Relaxed surfaces of VW8O25 (P2)

Miller indices refer to the conventional cell with roughly a = 12.2 Å, b = 3.8 Å, c = 10.2 Å, beta = 99.1°. A slab's termination, or an adsorbate's site, needn't be the most stable one. Unless it was free, the lattice is the bulk crystal's, which may come from another functional.

A (100) slab with H added as an adsorbate (HO50V2W16, net moment 3.1 μB), relaxed in r2SCAN with the first 50 atoms held:
69
Lattice="7.5541 0 0 0 10.2309 0 0 0 27.5275" pbc="T T F"
O 0.007 0.843 5.996
O 3.784 0.843 5.996
W 0.008 0.978 7.67
W 3.785 0.978 7.67
O 0.01 2.979 7.803
O 3.787 2.979 7.803
O 1.897 1.03 7.999
O 5.674 1.03 7.999
O 0.013 9.351 8.189
O 3.79 9.351 8.189
O 1.903 7.511 8.521
O 5.68 7.511 8.521
O 0.012 5.672 8.894
O 3.789 5.672 8.894
W 0.019 7.62 8.888
W 3.797 7.62 8.888
W 0.017 3.878 9.383
W 3.794 3.878 9.383
O 1.898 3.897 9.478
O 5.676 3.897 9.478
O 0.002 1.849 9.988
O 3.779 1.849 9.988
O 0.026 7.923 10.571
O 3.803 7.923 10.571
O 3.775 3.896 11.391
O 7.552 3.896 11.391
W 3.692 1.726 11.836
W 7.469 1.726 11.836
O 1.867 1.875 11.892
O 5.644 1.875 11.892
O 3.774 0.01 12.139
O 7.551 0.01 12.139
V 0.168 8.343 12.514
O 1.882 8.343 12.514
V 3.945 8.343 12.514
O 5.659 8.343 12.514
O 3.774 6.445 12.888
O 7.551 6.445 12.888
O 1.867 4.58 13.135
O 5.644 4.58 13.135
W 3.692 4.728 13.191
W 7.469 4.728 13.191
O 3.775 2.559 13.636
O 7.552 2.559 13.636
O 0.026 8.763 14.457
O 3.803 8.763 14.457
O 0.002 4.606 15.04
O 3.779 4.606 15.04
O 1.898 2.558 15.549
O 5.676 2.558 15.549
W 0.014 2.486 15.602
W 3.791 2.548 15.627
O 0.01 0.727 16.096
O 3.793 0.754 16.118
W 0.021 9.008 16.138
W 3.796 9.031 16.143
O 0.023 7.174 16.61
O 1.896 9.118 16.56
O 5.69 9.109 16.563
O 3.785 7.259 16.777
O 5.687 5.352 16.955
W 0.007 5.355 17.083
O 1.88 5.359 17.118
O 0.007 3.4 17.196
O 3.792 3.447 17.224
W 3.804 5.422 17.323
O 7.444 5.559 18.927
O 3.925 5.591 19.002
H 6.577 5.512 19.353

A (100) slab with OH added as an adsorbate (HO51V2W16, net moment 2.7 μB), relaxed in r2SCAN with the first 50 atoms held:
70
Lattice="7.5541 0 0 0 10.2309 0 0 0 27.5275" pbc="T T F"
O 0.007 0.843 5.996
O 3.784 0.843 5.996
W 0.008 0.978 7.67
W 3.785 0.978 7.67
O 0.01 2.979 7.803
O 3.787 2.979 7.803
O 1.897 1.03 7.999
O 5.674 1.03 7.999
O 0.013 9.351 8.189
O 3.79 9.351 8.189
O 1.903 7.511 8.521
O 5.68 7.511 8.521
O 0.012 5.672 8.894
O 3.789 5.672 8.894
W 0.019 7.62 8.888
W 3.797 7.62 8.888
W 0.017 3.878 9.383
W 3.794 3.878 9.383
O 1.898 3.897 9.478
O 5.676 3.897 9.478
O 0.002 1.849 9.988
O 3.779 1.849 9.988
O 0.026 7.923 10.571
O 3.803 7.923 10.571
O 3.775 3.896 11.391
O 7.552 3.896 11.391
W 3.692 1.726 11.836
W 7.469 1.726 11.836
O 1.867 1.875 11.892
O 5.644 1.875 11.892
O 3.774 0.01 12.139
O 7.551 0.01 12.139
V 0.168 8.343 12.514
O 1.882 8.343 12.514
V 3.945 8.343 12.514
O 5.659 8.343 12.514
O 3.774 6.445 12.888
O 7.551 6.445 12.888
O 1.867 4.58 13.135
O 5.644 4.58 13.135
W 3.692 4.728 13.191
W 7.469 4.728 13.191
O 3.775 2.559 13.636
O 7.552 2.559 13.636
O 0.026 8.763 14.457
O 3.803 8.763 14.457
O 0.002 4.606 15.04
O 3.779 4.606 15.04
O 1.898 2.558 15.549
O 5.676 2.558 15.549
W 3.835 2.519 15.621
W 0.058 2.548 15.656
O 3.768 0.773 15.94
O 0.002 0.775 16.138
W 7.519 9.019 16.14
W 3.714 8.971 16.256
O 5.703 9.107 16.413
O 1.842 9.112 16.461
O 3.754 7.145 16.609
O 0.001 7.282 16.824
O 1.868 5.33 17.039
O 5.678 5.342 17.029
O 0 3.426 17.234
O 3.779 3.393 17.236
W 3.773 5.381 17.314
W 7.551 5.44 17.369
O 3.807 9.458 18.108
H 4.58 9.742 18.599
O 3.779 5.629 18.978
O 7.543 5.592 19.041
